Relaxed point defects in RhCuNi2 (P4/mmm)

Each is one defect in a periodic cell, named by the atoms that it adds and removes. Nearby atoms may have rearranged, and its site needn't be the most stable one. Unless it was free, the lattice is the bulk crystal's, which may come from another functional.

One interstitial H atom (Cu10HNi20Rh10, net moment 21.7 μB), relaxed in r2SCAN with the lattice free:
41
Lattice="-7.805 -2.6017 0 5.2033 -2.6016 -6.9427 20.8132 -10.4066 -13.8854" pbc="T T T"
Ni 16.908 -14.295 -19.056
Cu 15.613 -13.001 -17.366
Cu 18.212 -12.993 -17.369
Ni 11.71 -11.7 -15.681
Ni 14.312 -11.699 -15.681
Ni 16.914 -11.7 -15.681
Ni 19.515 -11.701 -15.681
Rh 13.011 -13.001 -13.894
Rh 10.421 -10.397 -13.886
Rh 13.014 -10.4 -13.895
Rh 15.615 -10.41 -13.886
Rh 18.215 -10.397 -13.895
Rh 7.808 -10.399 -13.829
Ni 6.503 -9.094 -12.101
Ni 9.113 -9.094 -12.101
Ni 11.711 -9.098 -12.108
Ni 14.308 -9.103 -12.101
Ni 16.919 -9.103 -12.101
Cu 7.808 -10.399 -10.424
Cu 5.214 -7.795 -10.427
Cu 7.808 -7.798 -10.423
Cu 10.412 -7.805 -10.427
Cu 13.012 -7.797 -10.423
H 2.605 -7.797 -8.707
Ni 1.292 -6.486 -8.746
Ni 3.917 -6.485 -8.746
Ni 6.507 -6.497 -8.738
Ni 9.098 -6.509 -8.746
Ni 11.723 -6.507 -8.746
Rh 0.003 -5.198 -6.952
Rh 5.204 -5.195 -6.952
Rh 2.603 -5.185 -6.943
Rh 7.797 -5.198 -6.943
Ni -1.291 -3.889 -5.171
Ni 1.304 -3.895 -5.165
Ni 3.9 -3.901 -5.171
Ni 6.513 -3.901 -5.171
Cu -2.598 -5.196 -3.55
Cu 0.003 -2.594 -3.48
Cu 2.597 -2.597 -3.484
Ni 1.305 -1.294 -1.795
